Relaxed structures from a DFT study of an N vacancy near the interface of SiO2 on GaN(1-100)

They can include metastable forms and reference structures, such as a clean host or a free molecule. Learned potentials proposed many of the starting structures, and made any amorphous part.

A periodic cell (Ga80H4N79O70Si35, charge +3), relaxed in r2SCAN:
268
Lattice="12.7344 0 0 0 10.3688 0 -0.7418 0.9081 25.2844" pbc="T T T"
O 5.524 1.911 0.227
N 10.857 4.712 0.399
Ga 7.949 2.727 0.622
Ga 10.92 2.745 0.555
Ga 4.211 3.079 0.628
N 7.647 4.571 0.64
N 4.489 4.917 0.584
Ga 10.931 7.946 0.631
Ga 7.76 7.961 0.629
Ga 1.353 8.112 0.572
N 10.871 9.895 0.642
N 1.482 10.122 0.571
Ga 1.248 2.862 0.723
N 1.339 4.792 0.67
Ga 4.484 7.978 0.795
N 7.74 10.006 0.839
N 4.596 9.913 0.859
Ga 12.515 0.25 1.513
Ga 9.328 5.362 1.528
Ga 12.431 5.467 1.483
N 2.9 2.249 1.645
N 12.437 2.196 1.617
Ga 6.139 5.414 1.614
Ga 2.862 5.551 1.616
N 9.317 7.308 1.592
N 12.536 7.412 1.578
Ga 9.385 0.202 1.715
Ga 2.955 0.276 1.714
N 9.361 2.149 1.696
N 6.148 7.369 1.665
N 2.862 7.461 1.675
Ga 6.19 10.181 1.821
N 12.475 4.8 3.341
N 2.932 4.824 3.413
N 6.121 4.782 3.443
N 9.324 4.776 3.385
Ga 12.511 8.02 3.43
N 12.518 9.982 3.371
Ga 9.357 2.837 3.496
Ga 12.467 2.842 3.451
Ga 2.911 2.885 3.501
Ga 2.902 8.041 3.52
Ga 9.338 7.966 3.456
N 9.337 9.927 3.501
N 2.946 9.999 3.5
Ga 6.138 7.926 3.566
N 6.144 9.933 3.627
Ga 6.141 2.944 3.867
Ga 10.951 0.22 4.395
Ga 1.324 0.256 4.397
N 1.334 2.213 4.365
N 4.517 2.191 4.379
N 7.751 2.169 4.392
N 10.914 2.179 4.4
Ga 1.307 5.442 4.362
Ga 7.782 5.425 4.394
Ga 10.925 5.427 4.358
Ga 4.484 5.45 4.409
N 1.33 7.388 4.411
N 4.509 7.383 4.415
N 7.752 7.355 4.412
N 10.932 7.372 4.371
Ga 4.51 0.229 4.47
Ga 7.784 0.203 4.469
Ga 1.337 2.836 6.234
Ga 10.921 2.827 6.248
N 1.344 4.787 6.183
N 4.542 4.78 6.21
N 7.74 4.769 6.203
N 10.915 4.78 6.185
Ga 10.94 8.002 6.245
N 1.352 9.97 6.21
N 10.936 9.955 6.213
Ga 4.52 2.837 6.309
Ga 7.765 2.826 6.315
Ga 1.348 8.015 6.271
Ga 4.526 8.012 6.295
Ga 7.747 8 6.285
N 4.533 9.964 6.261
N 7.748 9.953 6.266
N 2.931 2.181 7.125
N 6.143 2.184 7.134
N 12.499 2.182 7.143
N 9.35 7.361 7.149
N 9.341 2.175 7.17
Ga 2.926 5.428 7.152
Ga 6.147 5.42 7.161
Ga 9.345 5.413 7.168
Ga 12.496 5.42 7.164
N 2.936 7.376 7.193
N 6.132 7.367 7.156
N 12.514 7.37 7.196
Ga 2.927 10.593 7.181
Ga 6.138 10.591 7.178
Ga 9.357 10.586 7.178
Ga 12.511 10.595 7.177
Ga -0.238 2.822 8.995
Ga 2.946 2.823 8.984
Ga 6.152 2.827 9.008
Ga 9.332 2.821 9.043
N -0.234 4.777 8.982
N 2.944 4.778 8.959
N 6.158 4.777 8.975
N 9.339 4.768 8.985
Ga 6.131 8 9.028
Ga 9.363 8 9.008
N 6.135 9.95 8.977
N -0.216 9.95 8.988
N 2.946 9.955 8.987
N 9.344 9.954 8.986
Ga -0.192 8.003 9.076
Ga 2.942 8.01 9.08
N 1.358 2.159 9.85
N 4.553 2.167 9.853
N 7.727 2.193 9.941
N 10.921 2.182 9.934
Ga 1.357 5.44 9.92
Ga 4.546 5.425 9.887
Ga 7.757 5.39 9.948
N 7.754 7.341 9.855
N 10.942 7.349 9.95
Ga 4.539 10.575 9.924
Ga 7.729 10.606 9.889
Ga 10.937 10.591 9.928
Ga 10.918 5.397 9.964
N 4.539 7.373 9.977
Ga 1.367 10.563 9.953
N 1.388 7.383 10.075
Ga 1.371 2.851 11.645
Ga 4.546 2.826 11.673
N 1.356 4.813 11.714
N 4.554 4.782 11.675
Ga 7.771 8.015 11.658
N 4.526 9.938 11.728
N 10.942 9.934 11.728
N 7.717 9.959 11.674
Ga 7.703 2.816 11.828
Ga 10.934 2.832 11.791
N 7.779 4.756 11.79
N 10.9 4.777 11.798
Ga 10.956 7.986 11.79
N 1.379 9.914 11.762
Ga 4.568 8.005 11.866
Ga 1.409 7.997 12.045
N 2.945 2.203 12.515
N -0.17 2.128 12.604
N 9.329 2.128 12.641
N 6.247 7.313 12.609
Ga 9.32 10.563 12.609
N 6.083 2.118 12.715
Ga 2.977 5.395 12.667
Ga 6.14 5.36 12.662
N 9.319 7.402 12.651
Ga -0.209 10.53 12.707
Ga 6.129 10.526 12.677
Ga 2.955 10.595 12.732
Ga -0.219 5.354 12.758
Ga 9.336 5.424 12.817
N -0.245 7.304 12.913
N 3.095 7.351 13.115
H 9.357 2.405 13.626
Si 0.031 2.742 14.242
Si 2.889 2.838 14.168
O 2.879 4.426 14.16
O 5.987 4.384 14.181
O 6.091 9.514 14.191
O 9.16 9.752 14.198
H 2.886 10.242 14.204
Si 5.755 2.813 14.332
O -0.187 4.325 14.251
Si 6.375 7.942 14.265
Si 9.22 8.156 14.27
O -0.226 9.598 14.275
Si 12.154 8.058 14.532
O 9.469 5.017 14.582
O 1.5 2.266 14.771
O 4.271 2.323 14.817
O 5.212 7.047 14.943
Si 3.639 7.465 14.91
O 7.831 7.57 14.894
O 10.61 7.727 14.948
O 11.626 1.918 15.037
O 6.685 2.122 15.421
O 3.709 8.901 15.707
O 0.186 7.373 15.768
O 2.864 6.431 15.87
Si 9.362 4.711 16.16
O 7.908 4.117 16.505
Si 11.375 2.304 16.585
O 10.398 3.557 16.614
Si 7.281 2.681 16.811
O 8.248 1.454 17.154
O 0.059 2.723 17.222
O 9.599 5.895 17.239
Si 3.94 9.154 17.31
O 10.799 1.051 17.421
Si 0.133 7.578 17.389
Si 2.811 6.408 17.502
O 0.459 9.151 17.594
O 2.858 10.299 17.699
O 1.27 6.572 17.963
O 3.647 7.708 18.003
O 5.354 9.594 18.009
O 6.298 2.943 18.053
Si 9.382 1.089 18.199
O 3.468 5.096 18.182
O 11.507 7.287 18.192
Si 1.476 10.006 18.495
Si 10.139 6.544 18.607
Si 0.441 2.52 18.774
O 9.11 10.04 18.846
O 0.823 0.984 19.054
O 1.646 3.487 19.103
O 8.988 7.52 19.18
O 9.408 2.257 19.33
Si 3.123 3.99 19.317
O 4.143 2.75 19.36
Si 5.734 2.534 19.492
Si 5.713 9.828 19.596
O 11.953 2.975 19.714
O 1.856 9.064 19.739
O 6.081 1.011 19.853
O 10.437 5.584 19.915
Si 8.64 8.916 19.876
O 7.028 9.002 20.102
Si 10.613 2.43 20.396
O 4.412 9.492 20.528
O 6.344 3.431 20.725
O 3.179 4.61 20.814
Si 2.985 8.787 20.825
O 3.241 7.209 20.931
O 10.94 0.966 20.97
O 8.157 5.33 21.185
O 5.484 5.881 21.191
Si 9.766 5.077 21.294
O 9.542 9.104 21.251
O 10.105 3.506 21.491
Si 6.667 4.805 21.484
Si 3.881 5.871 21.468
O -0.509 9.109 21.753
Si 10.829 9.953 21.773
O 2.248 9.227 22.202
O 10.321 5.777 22.699
Si 0.742 9.389 22.765
O 6.598 4.718 23.144
O 3.52 5.743 23.089
O 0.635 11 23.084
O 10.725 10.463 23.327
O 8.311 10.898 23.794
O 5.444 11.194 23.899
O 8.234 6.65 23.964
O 2.777 1.731 24.101
Si 9.854 6.49 24.065
O 0.59 8.53 24.131
Si 6.846 5.91 24.178
O 5.599 6.911 24.158
Si 9.829 1.014 24.257
Si 1.122 1.517 24.289
Si 4 6.683 24.285
Si 6.971 1.123 24.445
O 10.086 2.594 24.359
O 7.204 2.695 24.438
O 0.556 3.008 24.372
O 10.433 7.939 24.358
H 6.96 8.81 24.398
O 3.413 8.141 24.468
Si 4.201 1.427 24.744
H 0.62 6.019 24.98

A periodic cell (Ga80H4N79O70Si35, charge +2, net moment 1 μB), relaxed in r2SCAN:
268
Lattice="12.7344 0 0 0 10.3688 0 -0.7418 0.9081 25.2844" pbc="T T T"
N 10.88 4.707 0.426
Ga 4.159 3.098 0.492
Ga 10.902 2.75 0.595
N 4.496 4.942 0.585
Ga 10.932 7.941 0.635
Ga 1.367 8.09 0.588
N 10.859 9.897 0.641
N 1.471 10.086 0.594
Ga 1.293 2.83 0.702
N 7.662 4.573 0.717
N 1.367 4.777 0.668
Ga 7.765 7.971 0.659
Ga 4.534 8.073 0.805
N 7.743 9.968 0.896
N 4.641 10.06 0.852
Ga 7.783 2.711 1.042
Ga 12.516 0.24 1.513
Ga 12.454 5.452 1.487
N 12.475 2.189 1.599
Ga 6.138 5.436 1.629
Ga 9.337 5.36 1.551
Ga 2.9 5.558 1.615
N 9.338 7.304 1.619
N 12.544 7.4 1.584
Ga 9.391 0.194 1.745
Ga 2.973 0.309 1.702
N 2.946 2.271 1.659
N 6.156 7.385 1.67
N 2.903 7.48 1.661
N 9.429 2.137 1.763
Ga 6.205 10.395 1.855
N 12.503 4.795 3.349
Ga 12.514 2.837 3.443
N 2.96 4.835 3.418
N 6.143 4.777 3.449
N 9.351 4.767 3.414
Ga 12.53 8.016 3.432
N 12.536 9.978 3.376
Ga 2.965 2.891 3.495
Ga 2.933 8.047 3.512
Ga 6.163 7.955 3.548
Ga 9.357 7.957 3.472
N 9.364 9.915 3.532
N 2.972 10.005 3.492
Ga 9.412 2.826 3.555
Ga 6.196 2.857 3.622
N 6.165 9.939 3.64
Ga 10.979 0.215 4.406
Ga 1.354 0.258 4.388
N 1.378 2.216 4.365
N 4.573 2.202 4.372
N 7.789 2.172 4.424
N 10.98 2.173 4.429
Ga 1.34 5.443 4.359
Ga 4.531 5.442 4.402
Ga 7.782 5.409 4.393
Ga 10.95 5.423 4.365
N 7.765 7.349 4.418
N 1.357 7.391 4.408
N 4.537 7.386 4.412
N 10.959 7.368 4.387
Ga 4.534 0.244 4.468
Ga 7.804 0.21 4.482
Ga 1.369 2.837 6.226
N 1.365 4.79 6.186
N 4.562 4.787 6.216
N 7.76 4.774 6.217
N 10.939 4.78 6.199
Ga 10.96 8.002 6.25
N 1.373 9.973 6.209
N 10.958 9.954 6.229
Ga 4.568 2.84 6.265
Ga 7.772 2.829 6.295
Ga 10.953 2.827 6.263
Ga 1.371 8.018 6.263
Ga 4.547 8.013 6.28
Ga 7.763 7.997 6.279
N 4.551 9.967 6.263
N 7.767 9.95 6.281
N 2.969 2.19 7.116
N 6.164 2.185 7.144
Ga 2.951 5.429 7.145
N -0.201 2.185 7.155
N 9.359 2.181 7.174
Ga 6.165 5.422 7.157
Ga 9.361 5.413 7.165
Ga 12.52 5.423 7.163
N -0.196 7.373 7.202
N 2.956 7.38 7.193
N 6.148 7.37 7.161
N 9.368 7.362 7.155
Ga -0.199 10.598 7.176
Ga 2.951 10.603 7.173
Ga 6.155 10.595 7.175
Ga 9.374 10.592 7.179
Ga -0.217 2.826 8.996
Ga 2.967 2.827 8.968
Ga 6.167 2.83 8.999
Ga 9.346 2.824 9.036
N -0.219 4.781 8.989
N 2.957 4.783 8.96
N 6.171 4.781 8.979
N 9.354 4.772 8.991
Ga 6.144 8.004 9.021
Ga 9.375 8.004 9.004
N -0.2 9.954 8.993
N 2.959 9.961 8.986
N 6.147 9.954 8.981
N 9.358 9.959 8.993
Ga -0.176 8.006 9.073
Ga 2.957 8.015 9.07
N 1.379 2.165 9.853
N 4.568 2.172 9.854
N 7.742 2.198 9.943
N 10.937 2.187 9.938
Ga 1.373 5.444 9.917
Ga 4.559 5.43 9.881
Ga 7.769 5.394 9.943
N 7.765 7.346 9.858
Ga 1.383 10.569 9.95
Ga 4.552 10.581 9.919
Ga 7.74 10.611 9.886
Ga 10.951 10.596 9.925
Ga 10.932 5.401 9.962
N 4.551 7.379 9.977
N 10.956 7.354 9.952
N 1.404 7.388 10.078
Ga 1.381 2.856 11.643
Ga 4.552 2.832 11.665
N 1.363 4.818 11.716
N 4.561 4.789 11.673
Ga 7.775 8.02 11.654
N 4.532 9.945 11.728
N 10.95 9.939 11.73
N 7.724 9.965 11.675
Ga 7.713 2.821 11.82
Ga 10.944 2.836 11.79
N 7.786 4.762 11.79
N 10.907 4.782 11.803
Ga 10.961 7.99 11.786
N 1.388 9.919 11.763
Ga 4.574 8.011 11.859
Ga 1.416 8.001 12.036
N 2.953 2.211 12.518
N -0.16 2.133 12.611
N 9.337 2.134 12.642
N 6.25 7.319 12.611
Ga 9.327 10.569 12.605
N 6.089 2.125 12.709
Ga 2.985 5.4 12.661
Ga 6.147 5.366 12.655
N 9.322 7.407 12.651
Ga -0.2 10.534 12.705
Ga 6.135 10.532 12.674
Ga 2.963 10.602 12.729
Ga -0.212 5.356 12.758
Ga 9.341 5.427 12.815
N -0.241 7.308 12.912
N 3.099 7.355 13.112
H 9.362 2.411 13.627
Si 0.039 2.747 14.25
Si 2.898 2.848 14.168
O 2.888 4.435 14.159
O 5.991 4.394 14.178
O 6.091 9.521 14.191
O 9.161 9.758 14.197
H 2.888 10.263 14.203
Si 5.761 2.821 14.321
O -0.187 4.329 14.256
Si 6.372 7.949 14.264
Si 9.218 8.163 14.266
O -0.224 9.601 14.275
Si 12.152 8.061 14.526
O 9.447 5.016 14.584
O 1.51 2.281 14.781
O 4.28 2.334 14.818
O 5.208 7.058 14.948
Si 3.632 7.466 14.904
O 7.829 7.579 14.894
O 10.607 7.732 14.945
O 11.646 1.915 15.053
O 6.697 2.128 15.402
O 3.687 8.907 15.69
O 0.17 7.372 15.768
O 2.849 6.438 15.867
Si 9.344 4.705 16.161
O 7.888 4.122 16.521
Si 11.363 2.299 16.596
O 10.373 3.54 16.6
Si 7.262 2.681 16.808
O 8.231 1.456 17.149
O 9.596 5.882 17.24
O 0.031 2.737 17.258
Si 3.894 9.172 17.294
O 10.778 1.043 17.424
Si 0.093 7.592 17.386
Si 2.78 6.424 17.499
O 0.391 9.174 17.574
O 2.793 10.305 17.66
O 6.252 2.926 18.03
O 1.24 6.599 17.961
O 3.624 7.722 17.988
O 5.289 9.641 18.002
Si 9.356 1.077 18.198
O 3.419 5.109 18.19
O 11.471 7.298 18.194
Si 1.425 10.008 18.476
Si 10.107 6.544 18.614
Si 0.414 2.525 18.81
O 9.056 10.024 18.826
O 0.801 0.986 19.069
O 1.612 3.497 19.153
O 8.928 7.507 19.153
O 9.381 2.243 19.329
Si 3.089 4.019 19.348
O 4.117 2.784 19.375
Si 5.707 2.556 19.49
Si 5.635 9.857 19.596
O 1.808 9.034 19.688
O 11.921 2.95 19.753
Si 8.554 8.901 19.848
O 6.04 1.03 19.86
O 10.419 5.598 19.926
O 6.942 8.994 20.059
Si 10.569 2.406 20.417
O 4.318 9.556 20.522
O 6.347 3.46 20.693
O 3.158 4.653 20.834
Si 2.907 8.802 20.819
O 3.252 7.242 20.913
O 10.872 0.931 20.979
O 8.146 5.354 21.183
O 5.474 5.883 21.247
O 9.422 9.088 21.234
Si 9.748 5.082 21.309
O 10.059 3.501 21.491
Si 6.665 4.807 21.509
Si 3.867 5.909 21.5
O 12.075 9.024 21.776
Si 10.708 9.918 21.784
O 2.09 9.211 22.155
O 10.329 5.763 22.709
Si 0.601 9.338 22.773
O 3.474 5.836 23.104
O 0.343 10.932 23.12
O 6.651 4.64 23.151
O 10.538 10.416 23.323
O 8.227 11.145 23.813
O 2.667 1.035 23.873
O 5.449 11.114 23.904
O 8.243 6.565 23.999
Si 9.86 6.459 24.092
O 0.561 8.476 24.146
Si 6.868 5.8 24.237
O 5.64 6.83 24.166
Si 9.78 1.06 24.275
Si 1.105 1.354 24.261
Si 4.033 6.725 24.309
O 10.13 2.623 24.374
O 0.852 2.936 24.382
O 10.416 7.921 24.366
H 7.058 8.779 24.425
Si 4.076 1.346 24.537
O 3.52 8.219 24.469
Si 6.881 1.196 24.558
O 4.262 2.946 24.677
O 6.885 2.768 24.791
H 0.644 6.027 24.985

A periodic cell (Ga80H4N79O70Si35, charge -1, net moment 2 μB), relaxed in r2SCAN:
268
Lattice="12.7344 0 0 0 10.3688 0 -0.7418 0.9081 25.2844" pbc="T T T"
N 10.895 4.722 0.417
Ga 10.907 2.752 0.614
N 4.533 4.926 0.613
Ga 10.922 7.953 0.649
Ga 1.388 8.062 0.617
N 10.845 9.907 0.639
N 1.456 10.045 0.606
Ga 1.387 2.812 0.689
N 7.715 4.641 0.713
N 1.381 4.764 0.671
Ga 7.735 8.016 0.695
Ga 4.558 8.073 0.808
N 4.617 10.014 0.868
N 7.697 9.964 0.944
Ga 4.597 2.955 0.989
Ga 7.678 2.747 1.245
Ga 12.514 0.255 1.501
Ga 12.474 5.435 1.476
N 12.509 2.2 1.586
Ga 6.153 5.436 1.648
Ga 9.331 5.37 1.555
Ga 2.952 5.5 1.599
N 9.347 7.316 1.633
N 12.54 7.388 1.585
Ga 9.346 0.214 1.747
Ga 2.982 0.289 1.715
N 2.911 2.224 1.706
N 2.914 7.438 1.669
N 6.161 7.377 1.684
N 9.472 2.141 1.755
Ga 6.154 0.295 1.929
Ga 6.174 2.773 3.256
Ga 12.515 2.821 3.423
N 2.96 4.805 3.435
N 9.359 4.76 3.426
N 12.504 4.786 3.354
Ga 12.529 8.009 3.425
N 12.528 9.972 3.379
Ga 2.974 2.845 3.509
Ga 9.374 2.801 3.545
N 6.15 4.798 3.48
Ga 2.945 8.021 3.505
Ga 6.164 7.951 3.534
Ga 9.349 7.96 3.473
N 9.36 9.911 3.545
N 2.963 9.972 3.518
N 6.159 9.867 3.678
Ga 1.352 5.425 4.339
Ga 10.944 5.412 4.349
Ga 1.354 0.248 4.375
Ga 4.557 0.241 4.449
Ga 10.965 0.219 4.388
N 1.358 2.201 4.396
N 4.59 2.19 4.386
N 7.766 2.16 4.439
N 10.978 2.173 4.434
Ga 4.556 5.409 4.385
Ga 7.758 5.38 4.378
N 7.776 7.329 4.43
N 1.352 7.376 4.415
N 4.529 7.358 4.427
N 10.963 7.361 4.396
Ga 7.77 0.217 4.463
Ga 1.369 2.829 6.22
Ga 4.589 2.824 6.208
Ga 7.752 2.811 6.237
Ga 10.944 2.821 6.246
N 1.363 4.786 6.197
N 4.561 4.777 6.235
N 7.764 4.766 6.236
N 10.941 4.777 6.208
Ga 1.372 8.011 6.247
Ga 10.957 8 6.234
N 1.367 9.965 6.222
N 10.956 9.953 6.235
Ga 4.548 8.007 6.253
Ga 7.761 7.992 6.251
N 7.768 9.94 6.296
N 4.545 9.957 6.279
N 2.974 2.191 7.123
Ga 2.959 5.42 7.126
Ga 6.166 5.412 7.137
Ga 9.354 5.407 7.146
Ga 12.52 5.42 7.146
N -0.208 2.184 7.169
N 6.164 2.178 7.163
N 9.354 2.184 7.184
N -0.196 7.371 7.21
N 2.954 7.373 7.202
N 6.147 7.363 7.167
N 9.369 7.359 7.162
Ga -0.204 10.598 7.16
Ga 2.953 10.605 7.153
Ga 6.153 10.592 7.155
Ga 9.365 10.598 7.158
Ga 2.971 2.828 8.943
Ga -0.22 2.829 8.983
Ga 6.167 2.83 8.976
Ga 9.342 2.825 9.012
N -0.219 4.786 8.997
N 2.956 4.786 8.969
N 6.171 4.784 8.99
N 9.355 4.775 9
Ga 2.957 8.018 9.048
Ga 6.144 8.006 8.996
Ga 9.372 8.008 8.982
N -0.203 9.957 8.999
N 2.956 9.963 8.991
N 6.146 9.955 8.988
N 9.357 9.963 8.998
Ga -0.179 8.009 9.055
N 1.38 2.172 9.856
N 4.568 2.176 9.861
N 10.934 2.194 9.945
Ga 1.374 5.447 9.903
Ga 4.559 5.432 9.866
Ga 7.769 5.398 9.926
Ga 10.93 5.405 9.947
N 7.765 7.35 9.861
Ga 1.382 10.576 9.932
Ga 4.551 10.586 9.901
Ga 7.739 10.616 9.87
Ga 10.947 10.603 9.91
N 7.74 2.203 9.951
N 4.55 7.382 9.98
N 10.954 7.359 9.954
N 1.403 7.392 10.082
Ga 1.382 2.864 11.629
Ga 7.773 8.028 11.64
Ga 4.552 2.841 11.652
N 1.362 4.827 11.719
N 4.561 4.798 11.675
N 10.949 9.948 11.731
N 4.53 9.953 11.728
N 7.722 9.973 11.675
Ga 7.715 2.828 11.804
Ga 10.941 2.843 11.776
N 7.787 4.771 11.795
N 10.907 4.791 11.806
Ga 4.574 8.018 11.838
Ga 10.957 8 11.77
N 1.386 9.928 11.762
Ga 1.411 8.007 12.008
N 2.953 2.223 12.52
N -0.16 2.143 12.613
N 9.336 2.143 12.645
Ga 6.147 5.373 12.644
N 6.25 7.33 12.612
Ga 9.325 10.579 12.593
N 6.089 2.136 12.714
Ga -0.213 5.363 12.748
Ga 2.985 5.408 12.65
N 9.32 7.417 12.652
Ga -0.201 10.541 12.693
Ga 6.133 10.541 12.661
Ga 2.961 10.61 12.717
Ga 9.342 5.435 12.805
N -0.242 7.317 12.911
N 3.102 7.363 13.111
H 9.361 2.419 13.629
Si 0.04 2.757 14.242
Si 2.899 2.859 14.16
O 2.89 4.447 14.157
O 5.99 4.408 14.181
O 6.095 9.536 14.191
O 9.164 9.772 14.194
H 2.884 10.285 14.196
Si 5.76 2.834 14.315
O -0.189 4.339 14.258
Si 6.372 7.962 14.256
Si 9.218 8.176 14.256
O -0.226 9.613 14.275
Si 12.151 8.071 14.513
O 9.462 5.035 14.587
O 1.511 2.299 14.785
O 4.278 2.351 14.822
Si 3.631 7.476 14.886
O 7.829 7.597 14.895
O 10.605 7.749 14.946
O 5.211 7.078 14.955
O 11.653 1.921 15.055
O 6.691 2.149 15.409
O 3.679 8.916 15.68
O 0.166 7.38 15.76
O 2.849 6.447 15.852
Si 9.358 4.717 16.159
O 7.896 4.144 16.515
Si 11.368 2.299 16.597
O 10.38 3.544 16.598
Si 7.266 2.704 16.808
O 8.247 1.488 17.14
O 9.615 5.884 17.245
O 0.036 2.73 17.262
Si 3.893 9.173 17.284
O 10.778 1.042 17.419
Si 0.096 7.598 17.378
Si 2.784 6.423 17.484
O 0.399 9.178 17.567
O 2.793 10.307 17.653
O 1.243 6.599 17.944
O 6.264 2.948 18.033
O 3.629 7.72 17.968
O 5.286 9.642 17.991
Si 9.357 1.089 18.2
O 3.419 5.104 18.163
O 11.477 7.307 18.19
Si 1.435 10 18.482
Si 10.116 6.55 18.626
Si 0.427 2.519 18.814
O 9.023 10.034 18.802
O 0.81 0.978 19.069
O 1.637 3.482 19.13
O 8.932 7.522 19.133
O 9.399 2.252 19.327
O 4.142 2.81 19.383
Si 3.103 4.035 19.352
Si 5.732 2.57 19.503
Si 5.624 9.863 19.593
O 1.825 9.011 19.673
O 6.052 1.032 19.827
O 11.935 2.951 19.75
Si 8.545 8.909 19.842
O 10.436 5.613 19.931
O 6.928 8.988 20.039
Si 10.585 2.404 20.428
O 4.297 9.591 20.505
O 6.396 3.443 20.697
O 3.138 4.689 20.816
Si 2.91 8.788 20.833
O 10.889 0.916 20.944
O 3.328 7.249 20.872
O 8.165 5.347 21.15
O 9.411 9.106 21.211
Si 9.766 5.098 21.33
O 5.482 5.828 21.252
O 10.084 3.51 21.484
Si 6.697 4.787 21.547
Si 3.879 5.911 21.535
O 12.04 9.005 21.8
Si 10.693 9.927 21.805
O 2.053 9.158 22.141
O 10.364 5.785 22.701
Si 0.577 9.302 22.806
O 3.433 5.857 23.094
O 0.315 10.886 23.132
O 6.728 4.599 23.16
O 10.455 10.463 23.3
O 8.166 0.88 23.861
O 2.638 0.979 23.867
O 8.26 6.546 23.917
O 5.417 11.185 23.931
Si 9.865 6.47 24.105
O 5.631 6.749 24.085
O 0.552 8.433 24.162
Si 9.729 1.1 24.302
Si 1.088 1.32 24.279
Si 6.897 5.782 24.264
O 10.137 2.648 24.364
O 0.737 2.875 24.362
Si 4.035 6.666 24.357
O 10.398 7.947 24.355
O 3.547 8.18 24.476
H 7.062 8.717 24.468
Si 4.02 1.372 24.589
Si 6.819 1.274 24.655
O 4.052 2.965 24.72
O 6.788 2.833 24.936
H 0.675 6.013 24.991
